Relaxed structures: Fd-3m MgCu2(111) on Cmcm NiB(110)

4 cells of MgCu2(111) on 7 of NiB(110), with [1-21] along [1-11]; the film is strained by +1.7% and −4.0% in the plane and +1.0% along its normal. The learned potential PET-MAD placed the film on the substrate, for up to three pairs of terminations. DFT then relaxed up to 6 Å on each side of the interface, with the rest of the substrate held and the rest of the film rigid, and the same atoms of each slab alone.

The interface (56 B, 48 Cu, 24 Mg and 56 Ni atoms), relaxed in r2SCAN+rVV10:
184
Lattice="2.959 7.8615 0 -8.877 3.9307 0 0 0 35.84" pbc="T T F"
Ni -3.702 2.685 7.09
Ni -0.743 2.685 7.09
Ni -6.661 6.616 7.09
Ni -3.702 6.616 7.09
Ni -0.743 6.616 7.09
Ni 2.216 6.616 7.09
Ni -3.702 10.547 7.09
B -0.742 0.739 7.563
B -6.66 4.669 7.563
B -3.701 4.669 7.563
B -0.742 4.669 7.563
B -6.66 8.6 7.563
B -3.701 8.6 7.563
B -0.742 8.6 7.563
B -8.141 3.724 7.808
B -5.182 3.724 7.808
B -2.223 3.724 7.808
B 0.736 3.725 7.808
B -5.182 7.655 7.808
B -2.223 7.655 7.808
B 0.736 7.655 7.808
Ni -2.221 1.681 8.737
Ni -8.139 5.612 8.737
Ni -5.18 5.612 8.737
Ni -2.221 5.612 8.737
Ni 0.738 5.612 8.737
Ni -5.18 9.542 8.737
Ni -2.221 9.542 8.737
Ni -6.659 3.68 9.542
Ni -3.7 3.68 9.542
Ni -0.741 3.68 9.542
Ni -6.659 7.611 9.542
Ni -3.7 7.611 9.542
Ni -0.741 7.611 9.542
Ni 2.218 7.611 9.542
B -3.701 1.727 10.271
B -0.742 1.727 10.271
B -6.66 5.658 10.271
B -3.701 5.658 10.271
B -0.742 5.658 10.271
B -6.66 9.589 10.271
B -3.701 9.589 10.271
B -8.14 4.712 10.639
B -5.181 4.712 10.639
B -2.222 4.712 10.639
B 0.737 4.712 10.639
B -5.181 8.642 10.639
B -2.222 8.642 10.639
B 0.737 8.642 10.639
Ni -5.178 2.776 11.402
Ni -2.219 2.776 11.402
Ni 0.74 2.776 11.402
Ni -5.178 6.707 11.402
Ni -2.219 6.707 11.402
Ni 0.74 6.707 11.402
Ni -5.178 10.637 11.402
Ni -0.72 0.778 12.201
Ni -6.666 4.71 12.199
Ni -3.712 4.717 12.186
Ni -0.734 4.716 12.192
Ni -6.644 8.644 12.197
Ni -3.717 8.644 12.195
Ni -0.749 8.645 12.188
B -3.712 2.78 12.934
B -0.725 2.777 12.957
B -6.647 6.702 12.986
B -3.708 6.709 12.977
B -0.739 6.715 12.955
B 2.234 6.705 12.987
B -3.708 10.635 12.988
B -2.212 1.836 13.308
B -8.118 5.763 13.348
B -5.182 5.773 13.349
B -2.231 5.777 13.326
B 0.759 5.769 13.341
B -2.247 9.697 13.337
B -5.176 9.702 13.358
Ni -2.23 3.834 14.047
Ni -8.117 3.837 14.133
Ni -5.197 3.831 14.08
Ni 0.778 3.835 14.07
Ni 0.75 7.747 14.06
Ni -5.175 7.762 14.135
Ni -2.247 7.765 14.065
Ni -0.735 1.821 14.847
Ni -3.697 1.864 14.783
Ni -0.756 5.782 14.82
Ni -6.618 5.771 14.94
Ni -3.726 5.787 14.907
Ni -6.579 9.724 14.935
Ni -3.772 9.72 14.955
B -0.741 3.716 15.662
B -3.696 3.756 15.662
B -0.737 7.616 15.707
B -6.646 3.803 15.848
B -6.625 7.707 15.785
B -3.723 7.714 15.813
B 2.223 7.704 15.792
B -5.149 2.811 16.034
B -2.218 2.785 16.006
B 0.742 2.82 16.03
B -2.241 6.72 16.094
B 0.756 6.739 16.096
B -5.17 6.743 16.191
B -5.167 10.694 16.243
Ni 0.691 4.796 16.435
Ni -2.145 8.712 16.433
Ni -2.192 4.745 16.493
Ni 0.658 8.735 16.495
Ni -8.181 4.863 16.637
Ni -5.074 4.731 16.703
Ni -5.204 8.709 16.861
Cu -3.296 10.334 17.89
Cu -7.277 7.203 18.076
Cu -2.275 2.858 18.182
Cu -0.564 4.48 18.42
Cu 1.389 5.819 18.419
Cu -5.01 6.485 18.351
Cu -3.108 7.835 18.372
Cu -5.558 11.075 18.372
Cu -6.733 4.805 18.53
Cu -1.069 9.188 18.459
Cu -2.86 5.434 18.569
Cu 1.132 8.266 18.649
Mg -0.074 1.929 19.712
Mg -4.572 3.846 19.686
Mg -5.29 8.796 19.693
Mg -0.864 6.822 19.787
Cu -1.893 4.128 20.345
Cu -6.351 6.278 20.349
Cu -2.626 9.219 20.276
Cu 1.931 7.044 20.439
Mg 0.828 4.538 20.845
Mg -2.837 1.614 20.88
Mg -7.287 3.56 20.88
Mg -3.639 6.554 20.877
Cu -5.09 2.607 22.346
Cu -5.475 5.067 22.347
Cu -1.4 5.549 22.337
Cu -1.764 8.018 22.329
Cu -3.98 8.989 22.33
Cu -0.649 0.635 22.366
Cu -1.021 3.089 22.371
Cu -3.256 4.083 22.353
Cu -7.687 6.045 22.37
Cu 0.453 7.022 22.369
Cu -5.831 7.524 22.369
Cu -6.195 9.956 22.431
Mg -2.872 1.618 23.892
Mg -7.31 3.584 23.892
Mg 0.827 4.566 23.892
Mg -3.611 6.532 23.892
Cu -0.181 1.955 24.382
Cu -4.619 3.921 24.382
Cu -0.92 6.869 24.382
Cu -5.359 8.834 24.382
Mg -1.921 4.255 24.867
Mg -6.359 6.221 24.867
Mg 1.778 7.203 24.867
Mg -2.66 9.169 24.867
Cu -1.558 1.799 26.384
Cu -3.775 2.782 26.389
Cu 0.294 3.274 26.387
Cu -5.996 3.764 26.384
Cu -8.214 4.748 26.389
Cu -4.145 5.239 26.387
Cu -0.076 5.73 26.389
Cu -2.297 6.712 26.384
Cu -4.515 7.696 26.389
Cu -0.446 8.188 26.387
Cu -6.736 8.677 26.384
Cu -4.885 10.153 26.387
Mg -1.923 4.25 27.87
Mg -6.361 6.216 27.87
Mg 1.776 7.199 27.87
Mg -2.662 9.164 27.87
Cu -2.932 1.648 28.395
Cu -7.37 3.613 28.395
Cu 0.767 4.596 28.395
Cu -3.672 6.561 28.395
Mg -0.231 1.978 28.847
Mg -4.67 3.943 28.847
Mg -0.971 6.891 28.847
Mg -5.41 8.856 28.847

The strained slab of Fd-3m MgCu2(111) alone (48 Cu and 24 Mg atoms), relaxed in r2SCAN+rVV10:
72
Lattice="2.959 7.8615 0 -8.877 3.9307 0 0 0 24" pbc="T T F"
Cu -2.341 2.853 6.824
Cu -0.475 4.341 6.82
Cu -6.779 4.817 6.824
Cu -2.719 5.348 6.81
Cu 1.359 5.8 6.824
Cu -4.913 6.306 6.821
Cu -7.157 7.314 6.81
Cu -3.08 7.766 6.824
Cu 0.98 8.296 6.81
Cu -1.215 9.255 6.821
Cu -3.458 10.262 6.81
Cu -5.653 11.22 6.82
Mg -0.127 1.896 8.109
Mg -4.566 3.862 8.11
Mg -0.867 6.81 8.109
Mg -5.306 8.775 8.11
Cu -1.876 4.204 8.739
Cu -6.315 6.169 8.739
Cu 1.823 7.152 8.739
Cu -2.616 9.117 8.739
Mg -2.866 1.587 9.257
Mg -7.305 3.552 9.257
Mg 0.832 4.535 9.257
Mg -3.606 6.501 9.257
Cu -0.659 0.623 10.719
Cu -5.098 2.589 10.719
Cu -1.033 3.074 10.727
Cu -3.251 4.059 10.724
Cu -5.471 5.04 10.727
Cu -1.399 5.537 10.719
Cu -7.689 6.025 10.724
Cu 0.448 7.007 10.724
Cu -5.837 7.502 10.719
Cu -1.772 7.988 10.727
Cu -3.99 8.973 10.724
Cu -6.211 9.953 10.727
Mg -2.877 1.606 12.241
Mg -7.316 3.572 12.241
Mg 0.821 4.554 12.241
Mg -3.617 6.52 12.241
Cu -0.187 1.943 12.731
Cu -4.625 3.909 12.731
Cu -0.926 6.857 12.731
Cu -5.365 8.822 12.731
Mg -1.926 4.243 13.216
Mg -6.365 6.208 13.216
Mg 1.772 7.191 13.216
Mg -2.666 9.157 13.216
Cu -1.563 1.786 14.733
Cu -3.781 2.77 14.738
Cu 0.288 3.262 14.736
Cu -6.002 3.752 14.733
Cu -8.22 4.736 14.738
Cu -4.151 5.227 14.736
Cu -0.082 5.718 14.738
Cu -2.303 6.7 14.733
Cu -4.521 7.684 14.738
Cu -0.452 8.175 14.736
Cu -6.742 8.665 14.733
Cu -4.891 10.141 14.736
Mg -1.928 4.238 16.218
Mg -6.367 6.204 16.218
Mg 1.77 7.186 16.218
Mg -2.668 9.152 16.218
Cu -2.938 1.635 16.743
Cu -7.376 3.601 16.743
Cu 0.761 4.583 16.743
Cu -3.677 6.549 16.743
Mg -0.237 1.966 17.196
Mg -4.675 3.931 17.196
Mg -0.977 6.879 17.196
Mg -5.415 8.844 17.196

The interface (56 B, 48 Cu, 24 Mg and 56 Ni atoms), relaxed in r2SCAN+rVV10:
184
Lattice="2.959 7.8615 0 -8.877 3.9307 0 0 0 34.56" pbc="T T F"
Ni -3.702 2.685 6.629
Ni -0.743 2.685 6.629
Ni -6.661 6.616 6.629
Ni -3.702 6.616 6.629
Ni -0.743 6.616 6.629
Ni 2.216 6.616 6.629
Ni -3.702 10.547 6.629
B -0.742 0.739 7.102
B -6.66 4.669 7.102
B -3.701 4.669 7.102
B -0.742 4.669 7.102
B -6.66 8.6 7.102
B -3.701 8.6 7.102
B -0.742 8.6 7.102
B -8.141 3.724 7.347
B -5.182 3.724 7.347
B -2.223 3.724 7.347
B 0.736 3.725 7.347
B -5.182 7.655 7.347
B -2.223 7.655 7.347
B 0.736 7.655 7.347
Ni -2.221 1.681 8.276
Ni -8.139 5.612 8.276
Ni -5.18 5.612 8.276
Ni -2.221 5.612 8.276
Ni 0.738 5.612 8.276
Ni -5.18 9.542 8.276
Ni -2.221 9.542 8.276
Ni -6.659 3.68 9.081
Ni -3.7 3.68 9.081
Ni -0.741 3.68 9.081
Ni -6.659 7.611 9.081
Ni -3.7 7.611 9.081
Ni -0.741 7.611 9.081
Ni 2.218 7.611 9.081
B -3.701 1.727 9.81
B -0.742 1.727 9.81
B -6.66 5.658 9.81
B -3.701 5.658 9.81
B -0.742 5.658 9.81
B -6.66 9.589 9.81
B -3.701 9.589 9.81
B -8.14 4.712 10.179
B -5.181 4.712 10.179
B -2.222 4.712 10.179
B 0.737 4.712 10.179
B -5.181 8.642 10.179
B -2.222 8.642 10.179
B 0.737 8.642 10.179
Ni -5.178 2.776 10.941
Ni -2.219 2.776 10.941
Ni 0.74 2.776 10.941
Ni -5.178 6.707 10.941
Ni -2.219 6.707 10.941
Ni 0.74 6.707 10.941
Ni -5.178 10.637 10.941
Ni -0.761 0.786 11.734
Ni -6.647 4.718 11.726
Ni -3.686 4.716 11.749
Ni -0.757 4.722 11.741
Ni -6.66 8.645 11.734
Ni -3.683 8.643 11.743
Ni -0.741 8.65 11.747
B -3.692 2.784 12.537
B -0.753 2.791 12.492
B -6.647 6.71 12.489
B -3.682 6.706 12.539
B -0.752 6.721 12.529
B 2.206 6.712 12.486
B -3.686 10.644 12.486
B -8.145 5.777 12.845
B -5.18 9.693 12.85
B -2.229 1.853 12.892
B -5.155 5.767 12.885
B -2.219 5.777 12.919
B 0.721 5.787 12.872
B -2.199 9.701 12.89
Ni -8.145 3.829 13.569
Ni -5.164 3.833 13.623
Ni 0.732 3.839 13.591
Ni -5.158 7.747 13.623
Ni -2.222 3.848 13.676
Ni -2.203 7.777 13.664
Ni 0.725 7.777 13.656
Ni -3.718 9.703 14.348
Ni -0.743 1.857 14.379
Ni -6.684 5.77 14.357
Ni -6.674 9.697 14.367
Ni -3.645 1.87 14.501
Ni -3.678 5.744 14.501
Ni -0.722 5.821 14.451
B -6.72 3.699 15.226
B -0.692 3.774 15.232
B -6.639 7.679 15.231
B 2.213 7.678 15.213
B -3.706 7.624 15.348
B -3.68 3.803 15.438
B -0.726 7.771 15.375
B 0.779 2.798 15.508
B -5.218 10.641 15.455
B -5.184 2.832 15.6
B -5.218 6.698 15.625
B -2.166 2.841 15.736
B 0.73 6.773 15.742
B -2.175 6.76 15.781
Ni -5.361 4.74 16.089
Ni -8.177 4.773 16.086
Ni 0.806 4.788 16.082
Ni -5.173 8.694 16.098
Ni -2.315 8.785 16.056
Ni -2.06 4.802 16.216
Ni 0.935 8.751 16.238
Mg -3.991 5.938 17.635
Mg -0.014 3.178 17.68
Mg -5.017 10.607 17.773
Cu -2.546 3.006 17.877
Cu 1.086 6.323 17.914
Mg -0.779 8.311 17.907
Cu -6.855 5.236 18.025
Cu -3.472 8.45 18.084
Mg -5.176 3.066 18.348
Mg -6.131 7.917 18.461
Mg -1.429 5.597 18.629
Mg -0.92 0.838 18.71
Cu -3.402 4.374 20.001
Cu 0.665 4.855 20.023
Cu -5.606 5.396 20.048
Cu -7.838 6.348 20.045
Cu -3.097 1.942 20.058
Cu -1.213 3.338 20.089
Cu -7.477 3.928 20.102
Cu -3.798 6.886 20.073
Cu 0.219 7.275 20.119
Cu -2.002 8.331 20.14
Cu -4.197 9.351 20.134
Cu -6.418 10.321 20.078
Mg -5.275 2.932 21.519
Mg -6.015 7.83 21.535
Mg -0.84 0.944 21.625
Mg -1.593 5.85 21.592
Cu 0.172 3.555 22.084
Cu -4.257 5.527 22.075
Cu -0.575 8.489 22.094
Cu -5.034 10.46 22.119
Mg -2.546 3.227 22.597
Mg -6.963 5.208 22.58
Mg 1.151 6.167 22.596
Mg -3.286 8.154 22.603
Cu -0.317 2.237 24.111
Cu -4.755 4.203 24.111
Cu -0.685 4.691 24.11
Cu -2.909 5.675 24.114
Cu -5.124 6.656 24.11
Cu -1.057 7.151 24.111
Cu -7.347 7.64 24.114
Cu 0.79 8.623 24.114
Cu -5.495 9.116 24.111
Cu -1.425 9.604 24.11
Cu -3.649 10.588 24.114
Cu -5.863 11.57 24.11
Mg -2.524 3.215 25.587
Mg -6.963 5.18 25.587
Mg 1.175 6.163 25.587
Mg -3.264 8.128 25.587
Cu -0.788 0.916 26.098
Cu -5.227 2.881 26.098
Cu -1.528 5.829 26.098
Cu -5.967 7.795 26.098
Mg 0.219 3.526 26.719
Mg -4.219 5.491 26.719
Mg -0.52 8.439 26.719
Mg -4.959 10.405 26.719
Cu -1.633 2.066 28.038
Cu -3.829 3.028 28.031
Cu -6.072 4.031 28.038
Cu -1.992 4.482 28.028
Cu -8.267 4.994 28.031
Cu -0.13 5.976 28.031
Cu -6.43 6.447 28.028
Cu -2.373 6.979 28.038
Cu 1.707 7.43 28.028
Cu -4.568 7.942 28.031
Cu -6.812 8.944 28.038
Cu -2.731 9.395 28.028

The strained slab of Fd-3m MgCu2(111) alone (48 Cu and 24 Mg atoms), relaxed in r2SCAN+rVV10:
72
Lattice="2.959 7.8615 0 -8.877 3.9307 0 0 0 24" pbc="T T F"
Mg 0.127 3.622 6.789
Mg -4.312 5.588 6.789
Mg -0.613 8.537 6.789
Mg -5.051 10.502 6.789
Cu -2.584 3.285 7.243
Cu -7.024 5.251 7.243
Cu 1.114 6.232 7.243
Cu -3.325 8.199 7.243
Mg -0.831 0.973 7.778
Mg -5.27 2.938 7.778
Mg -1.571 5.886 7.777
Mg -6.009 7.852 7.777
Cu -3.051 1.958 9.258
Cu -1.203 3.431 9.258
Cu -7.489 3.924 9.259
Cu -3.424 4.415 9.251
Cu 0.648 4.906 9.258
Cu -5.642 5.397 9.257
Cu -7.862 6.381 9.251
Cu -3.79 6.871 9.258
Cu 0.274 7.363 9.25
Cu -1.944 8.345 9.258
Cu -4.164 9.329 9.251
Cu -6.382 10.311 9.257
Mg -0.826 0.965 10.764
Mg -5.265 2.93 10.765
Mg -1.566 5.878 10.764
Mg -6.005 7.844 10.764
Cu 0.171 3.582 11.261
Cu -4.267 5.547 11.261
Cu -0.569 8.494 11.261
Cu -5.008 10.46 11.261
Mg -2.53 3.248 11.764
Mg -6.968 5.213 11.765
Mg 1.168 6.197 11.764
Mg -3.27 8.162 11.764
Cu -0.307 2.26 13.267
Cu -4.746 4.226 13.267
Cu -0.675 4.714 13.266
Cu -2.899 5.697 13.27
Cu -5.114 6.679 13.266
Cu -1.047 7.174 13.267
Cu -7.338 7.663 13.27
Cu 0.8 8.645 13.27
Cu -5.485 9.139 13.267
Cu -1.415 9.627 13.266
Cu -3.639 10.611 13.27
Cu -5.854 11.593 13.266
Mg -2.514 3.238 14.743
Mg -6.953 5.203 14.743
Mg 1.185 6.186 14.743
Mg -3.254 8.151 14.743
Cu -0.779 0.939 15.254
Cu -5.217 2.904 15.254
Cu -1.518 5.852 15.254
Cu -5.957 7.817 15.254
Mg 0.229 3.549 15.875
Mg -4.209 5.514 15.875
Mg -0.511 8.462 15.875
Mg -4.949 10.428 15.875
Cu -1.623 2.088 17.194
Cu -3.819 3.051 17.187
Cu -6.062 4.054 17.194
Cu -1.982 4.505 17.184
Cu -8.257 5.016 17.187
Cu -0.12 5.999 17.187
Cu -6.42 6.47 17.184
Cu -2.363 7.002 17.194
Cu 1.717 7.453 17.184
Cu -4.559 7.965 17.187
Cu -6.802 8.967 17.194
Cu -2.722 9.418 17.184

The interface (56 B, 48 Cu, 24 Mg and 56 Ni atoms), relaxed in r2SCAN+rVV10:
184
Lattice="2.959 7.8615 0 -8.877 3.9307 0 0 0 35.84" pbc="T T F"
Ni -3.702 2.685 6.968
Ni -0.743 2.685 6.968
Ni -6.661 6.616 6.968
Ni -3.702 6.616 6.968
Ni -0.743 6.616 6.968
Ni 2.216 6.616 6.968
Ni -3.702 10.547 6.968
B -0.742 0.739 7.441
B -6.66 4.669 7.441
B -3.701 4.669 7.441
B -0.742 4.669 7.441
B -6.66 8.6 7.441
B -3.701 8.6 7.441
B -0.742 8.6 7.441
B -8.141 3.724 7.687
B -5.182 3.724 7.687
B -2.223 3.724 7.687
B 0.736 3.725 7.687
B -5.182 7.655 7.687
B -2.223 7.655 7.687
B 0.736 7.655 7.687
Ni -2.221 1.681 8.615
Ni -8.139 5.612 8.615
Ni -5.18 5.612 8.615
Ni -2.221 5.612 8.615
Ni 0.738 5.612 8.615
Ni -5.18 9.542 8.615
Ni -2.221 9.542 8.615
Ni -6.659 3.68 9.42
Ni -3.7 3.68 9.42
Ni -0.741 3.68 9.42
Ni -6.659 7.611 9.42
Ni -3.7 7.611 9.42
Ni -0.741 7.611 9.42
Ni 2.218 7.611 9.42
B -3.701 1.727 10.15
B -0.742 1.727 10.15
B -6.66 5.658 10.15
B -3.701 5.658 10.15
B -0.742 5.658 10.15
B -6.66 9.589 10.15
B -3.701 9.589 10.15
B -8.14 4.712 10.518
B -5.181 4.712 10.518
B -2.222 4.712 10.518
B 0.737 4.712 10.518
B -5.181 8.642 10.518
B -2.222 8.642 10.518
B 0.737 8.642 10.518
Ni -5.178 2.776 11.281
Ni -2.219 2.776 11.281
Ni 0.74 2.776 11.281
Ni -5.178 6.707 11.281
Ni -2.219 6.707 11.281
Ni 0.74 6.707 11.281
Ni -5.178 10.637 11.281
Ni -0.739 0.786 12.076
Ni -6.663 4.714 12.069
Ni -3.704 4.713 12.079
Ni -0.742 4.718 12.079
Ni -6.665 8.643 12.076
Ni -3.693 8.642 12.077
Ni -0.733 8.646 12.076
B -3.705 6.704 12.843
B -0.737 6.71 12.845
B 2.22 6.711 12.839
B -3.699 10.636 12.825
B -3.694 2.774 12.855
B -0.737 2.782 12.853
B -6.665 6.705 12.855
B -2.213 1.842 13.224
B -8.137 5.776 13.216
B -5.192 5.767 13.211
B -2.226 5.769 13.215
B 0.745 5.773 13.216
B -5.186 9.701 13.195
B -2.211 9.702 13.207
Ni -8.132 3.84 13.955
Ni -5.195 3.828 13.961
Ni -2.223 3.833 13.962
Ni 0.741 3.85 13.971
Ni -5.187 7.757 13.952
Ni -2.206 7.762 13.959
Ni 0.753 7.77 13.964
Ni -3.742 5.736 14.748
Ni -0.75 5.786 14.748
Ni -3.72 9.693 14.7
Ni -3.682 1.827 14.787
Ni -0.701 1.842 14.771
Ni -6.678 5.777 14.799
Ni -6.626 9.715 14.752
B -3.749 7.661 15.52
B -6.657 3.828 15.603
B -3.716 3.776 15.594
B -0.74 3.818 15.561
B 2.278 7.728 15.585
B -0.733 7.786 15.59
B -6.655 7.753 15.662
B -5.221 2.816 15.888
B -2.187 2.843 15.923
B -5.243 6.744 15.915
B -2.243 6.756 15.88
B 0.758 6.814 15.905
B -5.12 10.715 15.908
B 0.765 2.861 15.952
Ni 0.751 4.869 16.502
Ni -5.124 8.72 16.543
Ni -2.368 8.686 16.489
Ni -5.179 4.769 16.612
Ni -2.275 4.803 16.555
Ni 0.889 8.731 16.602
Ni -8.126 4.848 16.651
Cu -0.797 6.779 17.467
Cu -3.651 10.602 17.611
Mg -3.805 2.382 17.675
Mg -0.587 3.236 17.835
Mg -3.851 6.662 17.779
Mg 2.374 6.682 17.808
Cu -6.722 7.54 18.265
Cu -6.662 4.992 18.807
Cu -2.308 8.263 18.95
Cu -0.202 1.161 19.003
Cu -1.984 5.263 19.04
Cu -4.303 4.367 19.073
Cu 0.559 5.527 19.052
Cu 0.427 8.188 19.094
Cu -4.744 8.87 19.053
Cu -2.324 2.882 19.558
Mg -4.907 6.462 20.488
Mg -5.499 11.04 20.568
Mg -0.396 4.074 20.809
Cu -6.607 8.557 20.76
Mg -1.109 9.399 20.834
Cu -5.816 3.715 20.879
Cu -2.103 6.764 20.913
Cu -1.323 1.444 21.097
Mg -7.54 5.825 21.488
Mg 0.558 6.846 21.519
Mg -3.188 4.226 21.592
Mg -3.824 8.902 21.58
Cu -7.17 3.463 23.009
Cu 0.962 4.456 23.012
Cu -5.355 4.991 23.015
Cu -1.272 5.483 23.034
Cu -3.489 6.48 23.018
Cu -5.729 7.418 22.963
Cu -6.066 9.843 23
Cu -0.51 0.495 23.099
Cu -2.719 1.519 23.1
Cu -4.956 2.559 23.061
Cu -0.885 2.955 23.094
Cu -1.629 7.921 23.053
Mg -3.108 3.978 24.537
Mg -7.547 5.944 24.537
Mg 0.59 6.926 24.537
Mg -3.848 8.892 24.537
Cu -0.411 4.318 25.061
Cu -4.85 6.284 25.061
Cu -1.151 9.232 25.061
Cu -5.59 11.197 25.061
Mg -1.411 1.7 25.536
Mg -5.85 3.666 25.536
Mg -2.151 6.614 25.536
Mg -6.589 8.579 25.536
Cu -3.636 2.689 27.052
Cu 0.433 3.177 27.053
Cu -1.782 4.161 27.051
Cu -8.075 4.655 27.052
Cu -4.005 5.142 27.053
Cu 0.062 5.637 27.052
Cu -6.221 6.127 27.051
Cu 1.916 7.109 27.051
Cu -4.376 7.603 27.052
Cu -0.307 8.09 27.053
Cu -2.522 9.075 27.051
Cu -4.745 10.055 27.053
Mg -1.444 1.715 28.519
Mg -5.882 3.68 28.519
Mg -2.183 6.628 28.519
Mg -6.622 8.594 28.519
Cu -3.15 4.005 28.991
Cu -7.588 5.97 28.991
Cu 0.549 6.953 28.991
Cu -3.89 8.918 28.991

The strained slab of Fd-3m MgCu2(111) alone (48 Cu and 24 Mg atoms), relaxed in r2SCAN+rVV10:
72
Lattice="2.959 7.8615 0 -8.877 3.9307 0 0 0 25.6" pbc="T T F"
Mg -0.383 4.264 7.167
Mg -4.821 6.23 7.167
Mg -1.123 9.178 7.167
Mg -5.561 11.143 7.167
Cu 0.001 1.812 8.44
Cu -4.438 3.778 8.44
Cu -0.739 6.726 8.44
Cu -5.178 8.691 8.44
Cu -2.244 2.811 8.487
Cu -6.683 4.777 8.487
Cu -2.604 5.238 8.465
Cu 1.454 5.759 8.487
Cu -7.042 7.204 8.465
Cu -2.984 7.725 8.487
Cu 1.095 8.186 8.465
Cu -3.343 10.152 8.465
Mg -0.383 4.273 10.017
Mg -4.821 6.238 10.017
Mg -1.122 9.186 10.017
Mg -5.561 11.152 10.017
Cu -1.372 1.661 10.468
Cu -5.81 3.627 10.468
Cu -2.112 6.575 10.468
Cu -6.55 8.54 10.468
Mg -3.116 3.961 10.988
Mg -7.554 5.927 10.988
Mg 0.583 6.909 10.988
Mg -3.855 8.875 10.988
Cu -0.528 0.522 12.492
Cu -2.745 1.504 12.492
Cu -4.966 2.488 12.492
Cu -0.896 2.979 12.493
Cu -7.183 3.469 12.492
Cu 0.954 4.452 12.492
Cu -5.335 4.945 12.493
Cu -1.267 5.436 12.492
Cu -3.484 6.417 12.492
Cu -5.706 7.401 12.492
Cu -1.636 7.893 12.493
Cu -6.074 9.858 12.493
Mg -3.117 3.96 13.987
Mg -7.555 5.925 13.987
Mg 0.582 6.908 13.987
Mg -3.856 8.873 13.987
Cu -0.42 4.3 14.511
Cu -4.858 6.265 14.511
Cu -1.159 9.213 14.511
Cu -5.598 11.179 14.511
Mg -1.419 1.682 14.986
Mg -5.858 3.647 14.986
Mg -2.159 6.595 14.986
Mg -6.597 8.561 14.986
Cu -3.644 2.671 16.502
Cu 0.425 3.158 16.503
Cu -1.791 4.143 16.502
Cu -8.083 4.636 16.502
Cu -4.013 5.123 16.503
Cu 0.054 5.619 16.502
Cu -6.229 6.108 16.502
Cu 1.908 7.091 16.502
Cu -4.384 7.584 16.502
Cu -0.315 8.071 16.503
Cu -2.53 9.056 16.502
Cu -4.753 10.037 16.503
Mg -1.452 1.696 17.969
Mg -5.89 3.662 17.969
Mg -2.191 6.61 17.969
Mg -6.63 8.575 17.969
Cu -3.158 3.986 18.441
Cu -7.597 5.951 18.441
Cu 0.541 6.934 18.441
Cu -3.898 8.899 18.441
